Relaxed crystal structures

InAlP2 (I-42d), relaxed in r2SCANh:
{"group": "I-42d", "cell": {"a": 5.68, "c": 11.308}, "sites": [["Al", "4a", 0, 0, 0], ["In", "4b", 0, 0, 0.5], ["P", "8d", 0.2232, 0.25, 0.125]]}

NaAl3P2S2 (P-4m2), relaxed in r2SCANh:
{"group": "P-4m2", "cell": {"a": 3.819, "c": 11.948}, "sites": [["Na", "1a", 0, 0, 0], ["S", "2g", 0, 0.5, 0.1621], ["Al", "2f", 0.5, 0.5, 0.2692], ["P", "2g", 0, 0.5, 0.6158], ["Al", "1d", 0, 0, 0.5]]}

NaAl3P2Se2 (P-4m2), relaxed in r2SCANh:
{"group": "P-4m2", "cell": {"a": 3.896, "c": 12.33}, "sites": [["Na", "1a", 0, 0, 0], ["Se", "2g", 0, 0.5, 0.1657], ["Al", "2f", 0.5, 0.5, 0.2801], ["P", "2g", 0, 0.5, 0.6103], ["Al", "1d", 0, 0, 0.5]]}

KAl3P2S2 (P-4m2), relaxed in r2SCANh:
{"group": "P-4m2", "cell": {"a": 3.835, "c": 12.777}, "sites": [["K", "1a", 0, 0, 0], ["S", "2g", 0, 0.5, 0.1852], ["Al", "2f", 0.5, 0.5, 0.2851], ["P", "2g", 0, 0.5, 0.6079], ["Al", "1d", 0, 0, 0.5]]}

MgAlPSe (Pmn21), relaxed in r2SCANh:
{"group": "Pmn2_1", "cell": {"a": 3.969, "b": 7.143, "c": 6.51}, "sites": [["Al", "2a", 0, 0.0676, 0], ["P", "2a", 0, 0.0685, 0.3644], ["Mg", "2a", 0, 0.401, 0.493], ["Se", "2a", 0, 0.3957, 0.8879]]}

MgAlPSe (Pmn21), relaxed in r2SCANh:
{"group": "Pmn2_1", "cell": {"a": 3.967, "b": 8.141, "c": 5.723}, "sites": [["Al", "2a", 0, 0.1063, 0], ["P", "2a", 0, 0.8884, 0.7284], ["Mg", "2a", 0, 0.6429, 0.9947], ["Se", "2a", 0, 0.3645, 0.7774]]}

CdAlPS (Pmn21), relaxed in r2SCANh:
{"group": "Pmn2_1", "cell": {"a": 3.948, "b": 6.99, "c": 6.504}, "sites": [["Al", "2a", 0, 0.081, 0], ["P", "2a", 0, 0.0591, 0.3639], ["Cd", "2a", 0, 0.3926, 0.5083], ["S", "2a", 0, 0.3962, 0.9037]]}

CdS (P63mc), relaxed in r2SCANh:
{"group": "P6_3mc", "cell": {"a": 4.159, "c": 6.753}, "sites": [["Cd", "2b", "1/3", "2/3", 0], ["S", "2b", "1/3", "2/3", 0.3771]]}

CdAlPS (Pmn21), relaxed in r2SCANh:
{"group": "Pmn2_1", "cell": {"a": 3.94, "b": 7.997, "c": 5.695}, "sites": [["Al", "2a", 0, 0.1175, 0], ["P", "2a", 0, 0.893, 0.7305], ["Cd", "2a", 0, 0.6498, 1.0093], ["S", "2a", 0, 0.3651, 0.7973]]}

CdAlPS (Pmm2), relaxed in r2SCANh:
{"group": "Pmm2", "cell": {"a": 3.956, "b": 12.118, "c": 5.64}, "sites": [["Al", "1a", 0, 0, 0], ["P", "1c", 0.5, 0, 0.2435], ["Al", "2h", 0.5, 0.1543, 0.5112], ["P", "2g", 0, 0.1532, 0.7425], ["Cd", "2g", 0, 0.3135, 0.0183], ["S", "2h", 0.5, 0.3192, 0.3074], ["Cd", "1d", 0.5, 0.5, 0.5446], ["S", "1b", 0, 0.5, 0.8173]]}

CdAlPS (I212121), relaxed in r2SCANh:
{"group": "I2_12_12_1", "cell": {"a": 5.736, "b": 5.822, "c": 10.778}, "sites": [["Al", "4c", 0, 0.25, 0.126], ["Cd", "4c", 0, 0.25, 0.6384], ["P", "4a", 0.2129, 0, 0.25], ["S", "4b", 0.25, 0.4574, 0]]}
